Relaxed structures from a DFT study of a vacancy of Mo beside O on S's site in free-standing monolayer 2H-MoS2

They can include metastable forms and reference structures, such as a clean host or a free molecule. Learned potentials proposed many of the starting structures, and made any amorphous part.

A slab (Mo35OS71, charge -1, net moment 1 μB), relaxed in r2SCAN+rVV10:
107
Lattice="19.0338 0 0 -9.5169 16.4837 0 0 0 19" pbc="T T F"
S -0.006 2.011 7.825
S 3.107 1.817 8.039
S -1.611 4.636 8.004
S 1.607 4.635 8.002
S 4.758 4.567 8.047
S -3.182 7.342 8.037
S 3.181 7.343 8.037
S -0.001 7.371 8.012
S -4.755 10.071 8.048
S -1.587 10.088 8.041
S 1.587 10.089 8.042
S -6.325 12.802 8.046
S -3.161 12.819 8.046
S 9.515 12.838 8.043
S -7.873 15.537 8.014
S 7.89 15.539 8.042
S -4.731 15.557 8.047
S 6.324 1.833 8.058
S 9.517 1.836 8.069
S 12.71 1.834 8.062
S 15.928 1.812 8.054
S 7.929 4.574 8.065
S 11.104 4.573 8.066
S 14.275 4.564 8.051
S 6.346 7.321 8.06
S 9.515 7.319 8.064
S 12.686 7.32 8.059
S 4.755 10.073 8.052
S 7.93 10.071 8.057
S 11.1 10.07 8.054
S 0 12.828 8.05
S 3.162 12.82 8.05
S 6.324 12.803 8.056
S -1.58 15.572 8.057
S 1.581 15.572 8.058
S 4.74 15.559 8.056
Mo -1.46 2.795 9.518
Mo 1.46 2.791 9.512
Mo 6.35 0.002 9.609
Mo 9.516 0.001 9.617
Mo 12.682 0.002 9.612
Mo 4.711 2.734 9.599
Mo 7.916 2.745 9.619
Mo 11.115 2.745 9.621
Mo 14.321 2.735 9.607
Mo -3.179 5.512 9.59
Mo -0.001 5.539 9.551
Mo 3.177 5.511 9.587
Mo 6.336 5.486 9.613
Mo 9.516 5.489 9.621
Mo 12.696 5.487 9.615
Mo -4.756 8.244 9.606
Mo 4.754 8.244 9.608
Mo 7.93 8.24 9.616
Mo 11.102 8.24 9.615
Mo -1.586 8.255 9.589
Mo 1.584 8.254 9.59
Mo -6.337 10.977 9.604
Mo -3.169 10.991 9.604
Mo -0.001 10.995 9.602
Mo 3.168 10.991 9.607
Mo 6.336 10.978 9.612
Mo 9.517 10.999 9.605
Mo -4.742 13.727 9.6
Mo -1.584 13.736 9.609
Mo 1.583 13.736 9.611
Mo 4.74 13.727 9.609
Mo -7.914 13.751 9.587
Mo 7.915 13.75 9.591
Mo -6.375 16.417 9.585
Mo 6.371 16.417 9.613
O 0 2.13 10.604
S 3.027 1.82 11.103
S 16.003 1.826 11.117
S -1.559 4.596 11.113
S 1.558 4.592 11.108
S -0.001 7.336 11.138
S -6.336 12.815 11.148
S 9.519 12.856 11.143
S -7.915 15.571 11.118
S 7.893 15.571 11.148
S 6.303 1.832 11.164
S 9.515 1.833 11.172
S 12.727 1.833 11.168
S 4.73 4.563 11.155
S 7.921 4.575 11.174
S 11.11 4.575 11.175
S 14.3 4.566 11.159
S -3.164 7.332 11.154
S 3.162 7.329 11.153
S 6.337 7.321 11.167
S 9.516 7.325 11.173
S 12.694 7.323 11.166
S -4.753 10.073 11.163
S -1.584 10.075 11.156
S 1.581 10.074 11.157
S 4.751 10.071 11.167
S 7.934 10.079 11.167
S 11.101 10.08 11.163
S -3.168 12.817 11.164
S -0.001 12.819 11.165
S 3.164 12.816 11.169
S 6.337 12.817 11.157
S -4.754 15.561 11.15
S -1.588 15.567 11.169
S 1.584 15.568 11.17
S 4.741 15.56 11.161

A slab (Mo35OS71, charge -1, net moment 3 μB), relaxed in r2SCAN+rVV10:
107
Lattice="19.0338 0 0 -9.5169 16.4837 0 0 0 19" pbc="T T F"
S 0.014 1.991 7.829
S 3.127 1.828 8.028
S 15.941 1.805 8.046
S -1.6 4.634 7.998
S 1.611 4.644 7.994
S 4.76 4.577 8.043
S 14.284 4.563 8.043
S -3.178 7.344 8.034
S 3.18 7.348 8.035
S 0 7.376 8.01
S -4.759 10.073 8.046
S -1.59 10.094 8.038
S 1.584 10.093 8.04
S 4.752 10.069 8.05
S -6.333 12.806 8.035
S -3.171 12.826 8.044
S -0.004 12.834 8.047
S 3.161 12.821 8.047
S 6.316 12.789 8.04
S 9.513 12.813 8.041
S -4.768 15.564 8.039
S 4.758 15.553 8.049
S 6.328 1.836 8.056
S 9.522 1.834 8.063
S 12.721 1.831 8.057
S 7.933 4.571 8.062
S 11.11 4.568 8.062
S 6.346 7.319 8.058
S 9.519 7.313 8.062
S 12.691 7.314 8.056
S 7.928 10.06 8.055
S 11.103 10.06 8.053
S 7.936 15.515 8.065
S -7.976 15.553 8.077
S -1.59 15.577 8.053
S 1.586 15.574 8.055
Mo -1.436 2.793 9.516
Mo 1.484 2.8 9.506
Mo 0.003 5.544 9.549
Mo 6.331 0.002 9.603
Mo 9.516 0.002 9.612
Mo 12.699 -0.001 9.607
Mo 4.718 2.747 9.595
Mo 7.923 2.742 9.616
Mo 11.123 2.74 9.616
Mo 14.333 2.736 9.598
Mo -3.173 5.51 9.584
Mo 3.178 5.517 9.585
Mo 6.339 5.486 9.611
Mo 9.521 5.484 9.618
Mo 12.704 5.481 9.61
Mo -4.755 8.244 9.603
Mo 4.754 8.243 9.606
Mo 7.931 8.232 9.614
Mo 11.107 8.231 9.612
Mo -1.585 8.26 9.587
Mo 1.584 8.26 9.588
Mo -6.342 10.982 9.603
Mo -3.174 10.996 9.6
Mo -0.004 11.001 9.599
Mo 3.166 10.992 9.605
Mo 6.335 10.972 9.609
Mo 9.515 10.981 9.604
Mo -7.916 13.719 9.586
Mo -4.761 13.734 9.596
Mo -1.59 13.743 9.605
Mo 1.582 13.74 9.607
Mo 4.747 13.723 9.604
Mo 7.898 13.708 9.588
Mo 6.38 16.428 9.598
Mo -6.373 16.469 9.583
O 0.006 2.096 10.574
S 3.048 1.829 11.109
S 16.012 1.815 11.109
S -1.552 4.594 11.111
S 1.562 4.596 11.112
S -3.161 7.33 11.149
S -0.001 7.341 11.136
S 9.516 12.833 11.143
S -8.004 15.593 11.063
S -4.786 15.569 11.147
S 7.96 15.559 11.098
S 6.307 1.832 11.158
S 9.521 1.831 11.168
S 12.739 1.83 11.16
S 4.733 4.571 11.154
S 7.926 4.571 11.171
S 11.118 4.569 11.17
S 14.31 4.562 11.153
S 3.161 7.333 11.152
S 6.338 7.319 11.165
S 9.521 7.317 11.17
S 12.701 7.316 11.163
S -4.755 10.074 11.159
S -1.587 10.081 11.153
S 1.578 10.079 11.155
S 4.748 10.069 11.165
S 7.931 10.068 11.165
S 11.104 10.07 11.162
S -6.342 12.821 11.156
S -3.177 12.826 11.158
S -0.006 12.827 11.161
S 3.163 12.819 11.164
S 6.328 12.805 11.164
S -1.598 15.574 11.162
S 1.59 15.571 11.164
S 4.768 15.558 11.154

A slab (Mo35OS71, charge -1, net moment 1 μB), relaxed in HSE06:
107
Lattice="18.902 0 0 -9.451 16.3696 0 0 0 19" pbc="T T F"
S 0.035 2.045 7.809
S -4.654 15.46 7.944
S 3.15 1.898 7.959
S -1.592 4.599 8.024
S 1.612 4.656 7.997
S 0 7.329 8.034
S -4.718 9.981 8.046
S -6.28 12.674 7.96
S -3.137 12.726 8.031
S 9.384 12.685 8.008
S -7.906 15.475 7.951
S 6.317 1.839 8.054
S 9.472 1.825 8.091
S 12.637 1.813 8.099
S 15.841 1.772 8.102
S 7.89 4.549 8.091
S 11.039 4.535 8.098
S 14.186 4.519 8.081
S 4.747 4.569 8.061
S -3.156 7.283 8.059
S 3.163 7.307 8.064
S 6.307 7.274 8.094
S 9.453 7.259 8.094
S 12.604 7.253 8.082
S -1.575 10.015 8.053
S 1.572 10.019 8.07
S 4.711 9.993 8.084
S 7.864 9.98 8.085
S 11.018 9.974 8.061
S 0.001 12.736 8.065
S 3.128 12.722 8.083
S 6.242 12.684 8.077
S 4.693 15.436 8.098
S 7.792 15.394 8.1
S -1.547 15.466 8.051
S 1.574 15.46 8.087
Mo 3.21 0.02 9.429
Mo -1.414 2.782 9.54
Mo 1.513 2.805 9.457
Mo 11.027 13.58 9.453
Mo -4.745 13.652 9.532
Mo 6.305 -0.001 9.57
Mo 9.449 -0.001 9.627
Mo 4.703 2.732 9.579
Mo 7.879 2.727 9.626
Mo 11.051 2.721 9.645
Mo 14.237 2.71 9.634
Mo 9.462 5.447 9.645
Mo 12.62 5.44 9.636
Mo -3.15 5.467 9.605
Mo 0.008 5.508 9.559
Mo 3.163 5.486 9.598
Mo 6.305 5.452 9.633
Mo -4.721 8.184 9.614
Mo -1.577 8.2 9.602
Mo 1.571 8.201 9.61
Mo 4.721 8.185 9.635
Mo 7.881 8.175 9.642
Mo 11.033 8.173 9.627
Mo -6.292 10.905 9.575
Mo -3.158 10.916 9.591
Mo -0.012 10.921 9.613
Mo 3.135 10.908 9.633
Mo 6.278 10.885 9.635
Mo 9.452 10.908 9.605
Mo -1.583 13.647 9.597
Mo 1.559 13.637 9.631
Mo 4.691 13.615 9.639
Mo 7.829 13.594 9.596
Mo 3.139 16.363 9.643
Mo 6.299 16.28 9.654
S -8.54 15.862 9.826
O 0.019 2.101 10.557
S 3.022 1.787 11.044
S 6.265 1.804 11.136
S 15.915 1.801 11.133
S -1.531 4.565 11.119
S 1.562 4.55 11.096
S -0.004 7.286 11.145
S -4.73 10.019 11.146
S 11.043 10.017 11.147
S -6.337 12.78 11.073
S -3.193 12.754 11.115
S 9.481 12.785 11.11
S -4.793 15.476 11.066
S -1.604 15.46 11.15
S 9.453 1.814 11.179
S 12.649 1.816 11.186
S 4.706 4.527 11.152
S 7.875 4.535 11.184
S 11.045 4.539 11.19
S 14.216 4.529 11.173
S -3.141 7.281 11.158
S 3.137 7.278 11.168
S 6.299 7.268 11.185
S 9.464 7.272 11.187
S 12.617 7.271 11.173
S -1.593 10.015 11.152
S 1.553 10.004 11.169
S 4.708 9.993 11.188
S 7.888 10.008 11.174
S -0.03 12.735 11.164
S 3.121 12.718 11.189
S 6.279 12.697 11.175
S 4.686 15.431 11.191
S 7.783 15.386 11.189
S 1.557 15.455 11.184

A slab (Mo35OS71, charge -1, net moment 1 μB), relaxed in HSE06:
107
Lattice="18.902 0 0 -9.451 16.3696 0 0 0 19" pbc="T T F"
S 0.04 2.056 7.76
S 9.456 1.816 8.046
S 12.628 1.81 8.025
S 15.837 1.778 8.003
S 4.74 4.535 8.028
S 7.886 4.538 8.04
S 11.037 4.538 8.033
S 14.187 4.529 8.01
S -1.587 4.611 7.961
S 1.618 4.617 7.97
S -3.162 7.299 8.013
S -0.004 7.331 7.982
S 3.16 7.298 8.008
S 6.31 7.274 8.034
S 9.462 7.273 8.042
S 12.604 7.274 8.039
S -1.597 10.032 8.033
S 1.561 10.022 8.021
S 4.715 9.997 8.028
S -0.027 12.742 8.043
S 3.122 12.72 8.028
S 6.274 12.69 8.045
S 4.673 15.421 8.019
S 7.77 15.362 8.012
S 1.555 15.455 8.036
S 3.114 1.779 8.059
S 6.293 1.806 8.064
S -4.74 10.025 8.058
S 7.888 10.007 8.053
S 11.037 10.016 8.073
S -6.346 12.781 8.132
S -3.188 12.753 8.086
S 9.475 12.779 8.1
S -4.766 15.46 8.11
S -1.592 15.461 8.061
S -8.546 15.886 9.349
Mo 14.238 2.707 9.549
Mo -1.421 2.776 9.453
Mo 1.499 2.802 9.483
Mo -3.148 5.467 9.544
Mo 0.007 5.507 9.506
Mo 6.296 16.276 9.541
Mo 6.308 0 9.629
Mo 9.45 -0.001 9.594
Mo 4.707 2.734 9.591
Mo 7.88 2.728 9.595
Mo 11.052 2.722 9.58
Mo 9.463 5.449 9.585
Mo 12.621 5.441 9.574
Mo 3.165 5.484 9.554
Mo 6.307 5.453 9.579
Mo -4.723 8.186 9.584
Mo -1.578 8.199 9.559
Mo 1.57 8.199 9.555
Mo 4.72 8.184 9.574
Mo 7.882 8.177 9.587
Mo 11.034 8.175 9.597
Mo -6.295 10.91 9.636
Mo -3.159 10.916 9.607
Mo -0.013 10.919 9.581
Mo 3.134 10.906 9.577
Mo 6.276 10.884 9.59
Mo 9.452 10.912 9.617
Mo -1.583 13.646 9.611
Mo 1.558 13.635 9.585
Mo 4.689 13.613 9.579
Mo 7.829 13.592 9.614
Mo 3.137 16.362 9.574
Mo 3.219 0.013 9.722
Mo 11.018 13.597 9.748
Mo -4.743 13.652 9.664
O 0.027 2.093 10.519
S 15.918 1.79 11.034
S 6.292 1.84 11.148
S 9.471 1.824 11.134
S 12.658 1.817 11.112
S 3.053 1.908 11.138
S -1.536 4.55 11.052
S 7.883 4.55 11.133
S 11.049 4.537 11.126
S 14.217 4.517 11.102
S 1.552 4.583 11.067
S 4.719 4.56 11.121
S -3.137 7.265 11.111
S -0.001 7.282 11.094
S 3.139 7.283 11.113
S 6.297 7.271 11.125
S 9.456 7.262 11.136
S 12.617 7.253 11.13
S -1.573 9.995 11.131
S 1.563 9.998 11.121
S 4.702 9.986 11.132
S 7.864 9.984 11.141
S -0.003 12.726 11.142
S 3.125 12.717 11.133
S 6.244 12.689 11.144
S 4.7 15.442 11.113
S 7.799 15.415 11.095
S 1.575 15.458 11.133
S -4.714 9.98 11.158
S 11.023 9.98 11.159
S -6.284 12.69 11.24
S -3.141 12.723 11.171
S 9.391 12.698 11.205
S -7.901 15.511 11.226
S -4.668 15.469 11.239
S -1.555 15.465 11.16

A slab (Mo35OS71, charge -1, net moment 3 μB), relaxed in HSE06:
107
Lattice="18.902 0 0 -9.451 16.3696 0 0 0 19" pbc="T T F"
S 0.026 2 7.837
S 3.122 1.829 8.031
S -1.583 4.602 8.01
S 1.606 4.62 8.005
S -3.155 7.291 8.043
S 0.001 7.326 8.021
S 3.16 7.299 8.047
S -1.581 10.024 8.046
S -6.296 12.724 8.04
S -4.734 15.459 8.04
S 6.293 1.825 8.063
S 9.462 1.821 8.071
S 12.64 1.814 8.068
S 15.85 1.78 8.069
S 7.883 4.541 8.07
S 11.038 4.534 8.07
S 14.192 4.525 8.053
S 4.734 4.552 8.053
S 6.305 7.27 8.069
S 9.456 7.262 8.07
S 12.606 7.261 8.063
S -4.728 10.004 8.053
S 1.571 10.023 8.051
S 4.717 9.998 8.061
S 7.872 9.989 8.066
S 11.026 9.99 8.062
S -3.153 12.739 8.052
S -0.007 12.744 8.056
S 3.135 12.728 8.059
S 6.265 12.694 8.055
S 9.443 12.721 8.053
S 4.717 15.437 8.063
S 7.854 15.394 8.072
S -7.952 15.473 8.114
S -1.579 15.47 8.06
S 1.573 15.464 8.065
Mo -1.406 2.781 9.527
Mo 1.5 2.79 9.505
Mo 3.139 0.002 9.579
Mo 6.288 0.003 9.602
Mo 9.449 0.002 9.612
Mo 4.697 2.734 9.595
Mo 7.875 2.725 9.615
Mo 11.052 2.719 9.616
Mo 14.241 2.712 9.601
Mo 6.302 5.45 9.613
Mo 9.461 5.445 9.618
Mo 12.621 5.44 9.609
Mo -3.148 5.469 9.585
Mo 0.007 5.509 9.553
Mo 3.161 5.483 9.589
Mo -4.722 8.187 9.602
Mo -1.575 8.203 9.588
Mo 1.573 8.203 9.591
Mo 4.722 8.186 9.61
Mo 7.879 8.174 9.616
Mo 11.034 8.172 9.612
Mo -6.3 10.909 9.602
Mo -3.155 10.92 9.599
Mo -0.007 10.925 9.6
Mo 3.141 10.913 9.608
Mo 6.287 10.891 9.614
Mo 9.449 10.901 9.607
Mo -4.734 13.644 9.594
Mo -1.582 13.649 9.604
Mo 1.567 13.642 9.609
Mo 4.705 13.621 9.61
Mo 7.838 13.603 9.595
Mo 11.035 13.616 9.589
Mo 6.33 16.287 9.61
Mo 3.156 16.365 9.611
O 0.009 2.092 10.572
S -7.979 15.508 11.024
S 3.044 1.825 11.101
S 6.272 1.821 11.149
S 15.912 1.796 11.104
S 4.709 4.544 11.148
S 14.215 4.526 11.146
S -1.536 4.569 11.108
S 1.557 4.569 11.108
S -3.14 7.279 11.14
S -0.001 7.293 11.131
S 3.14 7.284 11.148
S -4.725 10.005 11.149
S -1.581 10.012 11.145
S 1.563 10.009 11.149
S -6.3 12.737 11.149
S -3.161 12.739 11.146
S 9.449 12.739 11.139
S 7.87 15.433 11.116
S -4.755 15.464 11.141
S 9.46 1.818 11.16
S 12.655 1.816 11.154
S 7.878 4.539 11.163
S 11.046 4.536 11.161
S 6.298 7.268 11.16
S 9.459 7.265 11.162
S 12.616 7.263 11.154
S 4.712 9.996 11.162
S 7.877 9.995 11.16
S 11.03 9.998 11.153
S -0.012 12.737 11.153
S 3.134 12.726 11.161
S 6.277 12.708 11.162
S 4.719 15.44 11.154
S -1.589 15.466 11.153
S 1.574 15.461 11.158

A slab (Mo35OS71, charge -2), relaxed in r2SCAN+rVV10:
107
Lattice="19.0338 0 0 -9.5169 16.4837 0 0 0 19" pbc="T T F"
S 0.064 2.048 7.793
S 3.205 1.9 7.989
S -1.582 4.627 8.01
S 1.638 4.669 7.997
S 0 7.38 8.028
S -4.768 15.584 8.026
S 6.366 1.841 8.07
S 9.544 1.832 8.083
S 12.741 1.819 8.079
S 15.984 1.774 8.075
S 14.305 4.548 8.064
S 4.791 4.609 8.056
S 7.957 4.578 8.083
S 11.131 4.565 8.086
S -3.174 7.34 8.058
S 6.357 7.33 8.083
S 9.533 7.315 8.089
S 12.703 7.311 8.081
S 3.183 7.362 8.052
S -4.767 10.08 8.07
S -1.603 10.098 8.061
S 1.571 10.093 8.064
S 4.74 10.064 8.074
S 7.925 10.052 8.089
S 11.108 10.059 8.09
S -6.382 12.835 8.058
S -3.201 12.839 8.074
S -0.02 12.83 8.069
S 3.143 12.807 8.073
S 6.299 12.763 8.078
S 9.48 12.781 8.06
S 4.724 15.528 8.074
S 7.844 15.462 8.083
S -1.586 15.574 8.065
S 1.578 15.563 8.077
S -8.31 15.8 8.536
Mo -1.368 2.784 9.518
Mo 1.589 2.816 9.489
Mo 3.232 0.108 9.568
Mo 7.95 2.747 9.632
Mo 11.145 2.734 9.637
Mo 14.359 2.719 9.615
Mo 4.759 2.776 9.601
Mo -3.156 5.5 9.603
Mo 0.018 5.544 9.558
Mo 3.192 5.538 9.599
Mo 6.362 5.499 9.631
Mo 9.542 5.483 9.642
Mo 12.726 5.473 9.632
Mo -4.749 8.246 9.627
Mo 4.752 8.244 9.632
Mo 7.94 8.229 9.644
Mo 11.121 8.226 9.641
Mo -1.586 8.261 9.608
Mo 1.581 8.261 9.609
Mo -6.34 10.999 9.631
Mo -3.188 11.001 9.623
Mo -0.019 11.001 9.622
Mo 3.151 10.983 9.632
Mo 6.312 10.951 9.641
Mo 9.511 10.97 9.641
Mo 7.894 13.647 9.633
Mo -1.603 13.749 9.624
Mo 1.565 13.73 9.632
Mo 4.72 13.701 9.635
Mo 11.043 13.663 9.619
Mo -4.802 13.769 9.613
Mo 6.355 16.367 9.621
Mo -3.177 16.481 9.613
Mo -0.003 16.481 9.632
Mo 3.167 16.47 9.632
O 0.059 2.067 10.537
S -8.344 15.86 10.569
S 16.061 1.791 11.107
S 3.105 1.891 11.133
S -1.525 4.576 11.121
S 1.585 4.596 11.113
S 6.334 1.836 11.164
S 9.539 1.828 11.187
S 12.761 1.823 11.18
S 14.335 4.543 11.171
S 4.757 4.593 11.167
S 7.945 4.573 11.191
S 11.14 4.563 11.191
S -3.154 7.323 11.169
S 0 7.335 11.153
S 3.159 7.337 11.177
S 6.344 7.322 11.19
S 9.535 7.314 11.197
S 12.717 7.309 11.188
S -4.759 10.081 11.186
S -1.6 10.083 11.175
S 1.562 10.075 11.179
S 4.73 10.057 11.198
S 7.924 10.055 11.197
S 11.117 10.065 11.187
S -3.208 12.846 11.167
S -0.027 12.825 11.184
S 3.139 12.805 11.195
S 6.299 12.77 11.196
S 9.493 12.798 11.207
S -6.377 12.852 11.185
S 4.732 15.538 11.186
S 7.846 15.482 11.173
S -4.805 15.606 11.166
S -1.603 15.575 11.181
S 1.577 15.563 11.188

A slab (Mo35OS71, charge -2), relaxed in r2SCAN+rVV10:
107
Lattice="19.0338 0 0 -9.5169 16.4837 0 0 0 19" pbc="T T F"
S -0.002 2.093 7.783
S 1.612 4.65 8.02
S -1.613 4.658 8.017
S 0 7.386 8.038
S 3.107 1.81 8.066
S 6.324 1.827 8.094
S 9.517 1.832 8.104
S 12.711 1.827 8.092
S 15.933 1.807 8.064
S 4.759 4.565 8.079
S 7.929 4.571 8.101
S 11.105 4.571 8.1
S 14.276 4.564 8.077
S 6.347 7.322 8.097
S 9.517 7.32 8.103
S 12.687 7.323 8.096
S -3.184 7.354 8.068
S 3.182 7.351 8.068
S -4.76 10.08 8.089
S -1.59 10.097 8.078
S 1.587 10.096 8.077
S 4.758 10.078 8.089
S 7.933 10.072 8.102
S 11.101 10.072 8.102
S -6.346 12.814 8.105
S -3.169 12.822 8.09
S -0.002 12.83 8.089
S 3.165 12.82 8.089
S 6.343 12.812 8.103
S 9.517 12.83 8.098
S 4.735 15.547 8.084
S -7.932 15.569 8.115
S -4.744 15.552 8.09
S -1.585 15.569 8.096
S 1.58 15.568 8.095
S 7.912 15.559 8.099
Mo -1.455 2.807 9.509
Mo 1.467 2.799 9.515
Mo 6.346 -0.001 9.649
Mo 4.71 2.732 9.63
Mo 14.327 2.73 9.627
Mo -3.178 5.518 9.613
Mo 3.177 5.517 9.614
Mo 6.335 5.485 9.647
Mo 12.7 5.484 9.646
Mo -0.001 5.55 9.567
Mo -4.755 8.248 9.643
Mo 4.754 8.247 9.643
Mo -1.586 8.261 9.621
Mo 1.584 8.26 9.621
Mo -3.17 10.993 9.645
Mo -0.001 10.998 9.639
Mo 3.167 10.992 9.644
Mo -1.585 13.735 9.65
Mo 1.582 13.735 9.649
Mo 4.741 13.727 9.648
Mo -6.385 16.407 9.632
Mo 6.379 16.396 9.624
Mo 3.168 16.481 9.646
Mo 7.916 2.742 9.654
Mo 11.119 2.741 9.653
Mo 9.517 5.486 9.657
Mo 7.929 8.237 9.656
Mo 11.104 8.237 9.656
Mo -6.336 10.98 9.653
Mo 6.334 10.979 9.652
Mo 9.517 10.992 9.658
Mo -4.746 13.729 9.651
Mo 7.944 13.736 9.654
Mo 11.09 13.742 9.657
Mo -0.001 16.482 9.654
O -0.002 2.127 10.584
S 3.011 1.83 11.126
S 16.03 1.824 11.116
S -1.555 4.593 11.122
S 1.554 4.591 11.122
S 6.299 1.832 11.199
S 9.518 1.832 11.206
S 12.738 1.831 11.195
S 4.726 4.561 11.184
S 7.92 4.572 11.207
S 11.116 4.571 11.206
S 14.309 4.558 11.182
S -3.161 7.331 11.185
S -0.001 7.336 11.165
S 3.16 7.33 11.185
S 6.334 7.319 11.202
S 9.517 7.32 11.211
S 12.7 7.318 11.202
S -4.751 10.072 11.206
S -1.583 10.075 11.193
S 1.581 10.074 11.192
S 4.749 10.071 11.205
S 7.927 10.072 11.209
S 11.106 10.072 11.21
S -6.34 12.815 11.203
S -3.168 12.818 11.208
S -0.001 12.819 11.204
S 3.165 12.816 11.207
S 6.339 12.815 11.199
S 9.515 12.833 11.217
S -7.918 15.576 11.181
S -4.757 15.563 11.199
S -1.589 15.568 11.207
S 1.587 15.567 11.206
S 4.752 15.56 11.196
S 7.912 15.577 11.173

A slab (Mo35OS71, charge -2, net moment 2 μB), relaxed in r2SCAN+rVV10:
107
Lattice="19.0338 0 0 -9.5169 16.4837 0 0 0 19" pbc="T T F"
S -0.002 1.968 7.832
S 3.115 1.813 8.038
S 15.918 1.812 8.043
S -1.606 4.623 7.997
S 1.604 4.623 7.996
S 4.757 4.57 8.042
S 14.276 4.569 8.043
S -3.178 7.338 8.031
S 3.178 7.339 8.031
S 0 7.363 8.007
S -4.75 10.068 8.043
S -1.584 10.083 8.034
S 1.584 10.083 8.034
S 4.75 10.069 8.044
S -6.307 12.796 8.04
S -3.152 12.814 8.039
S 0 12.823 8.043
S 3.153 12.814 8.041
S 6.307 12.797 8.044
S 9.516 12.87 8.05
S -7.851 15.521 8.02
S 7.857 15.524 8.031
S -4.722 15.554 8.042
S -1.576 15.569 8.049
S 1.577 15.569 8.05
S 4.724 15.555 8.045
S 6.327 1.835 8.054
S 9.517 1.837 8.063
S 12.707 1.835 8.056
S 7.93 4.577 8.061
S 11.104 4.577 8.061
S 6.347 7.325 8.055
S 9.516 7.326 8.06
S 12.686 7.325 8.055
S 7.933 10.082 8.052
S 11.099 10.082 8.051
Mo -1.461 2.784 9.513
Mo 1.46 2.784 9.511
Mo 0 5.533 9.546
Mo 9.517 -0.001 9.611
Mo 4.716 2.741 9.595
Mo 7.919 2.747 9.614
Mo 11.114 2.747 9.615
Mo 14.317 2.742 9.598
Mo -3.176 5.509 9.583
Mo 3.175 5.509 9.582
Mo 6.336 5.49 9.608
Mo 9.516 5.495 9.616
Mo 12.696 5.491 9.608
Mo -4.752 8.243 9.601
Mo 4.751 8.243 9.601
Mo 7.93 8.248 9.61
Mo 11.103 8.248 9.61
Mo -1.583 8.251 9.583
Mo 1.583 8.251 9.583
Mo -6.329 10.976 9.601
Mo -3.162 10.987 9.598
Mo 0 10.991 9.595
Mo 3.161 10.987 9.599
Mo 6.328 10.976 9.603
Mo 9.517 11.015 9.6
Mo -4.727 13.721 9.596
Mo -1.578 13.733 9.603
Mo 1.578 13.733 9.604
Mo 4.727 13.721 9.6
Mo -7.874 13.76 9.582
Mo 7.874 13.761 9.586
Mo -6.343 16.43 9.586
Mo 6.343 16.431 9.594
Mo -3.157 16.482 9.603
Mo 3.157 16.482 9.605
O -0.001 2.087 10.575
S 3.041 1.816 11.103
S 15.991 1.818 11.108
S -1.558 4.587 11.11
S 1.557 4.586 11.108
S 4.731 4.567 11.15
S -3.161 7.327 11.148
S 0 7.33 11.132
S 3.16 7.326 11.147
S -6.317 12.809 11.148
S 9.518 12.889 11.127
S -7.877 15.554 11.12
S -4.737 15.558 11.147
S 7.87 15.552 11.132
S 6.307 1.833 11.157
S 9.516 1.833 11.166
S 12.725 1.833 11.159
S 7.922 4.578 11.167
S 11.111 4.578 11.168
S 14.301 4.569 11.151
S 6.338 7.327 11.16
S 9.517 7.332 11.166
S 12.695 7.327 11.16
S -4.746 10.069 11.158
S -1.58 10.069 11.151
S 1.579 10.069 11.151
S 4.745 10.068 11.159
S 7.935 10.091 11.158
S 11.099 10.092 11.157
S -3.157 12.812 11.16
S 0 12.815 11.159
S 3.156 12.812 11.162
S 6.317 12.809 11.151
S -1.583 15.564 11.164
S 1.581 15.565 11.164
S 4.734 15.557 11.151
